Relaxed crystal structures

TiCo2Cu (Fm-3m), relaxed in r2SCAN:
{"group": "Fm-3m", "cell": {"a": 5.789}, "sites": [["Co", "8c", 0.25, 0.25, 0.25], ["Ti", "4a", 0, 0, 0], ["Cu", "4b", 0.5, 0.5, 0.5]]}

WCo2Ir (Cmcm), relaxed in r2SCAN:
{"group": "Cmcm", "cell": {"a": 5.334, "b": 8.96, "c": 4.218}, "sites": [["Co", "8g", 0.2549, 0.079, 0.25], ["W", "4c", 0, 0.3369, 0.25], ["Ir", "4c", 0, 0.8381, 0.25]]}

TiReCo2 (Fm-3m), relaxed in r2SCAN:
{"group": "Fm-3m", "cell": {"a": 5.943}, "sites": [["Co", "8c", 0.25, 0.25, 0.25], ["Ti", "4a", 0, 0, 0], ["Re", "4b", 0.5, 0.5, 0.5]]}
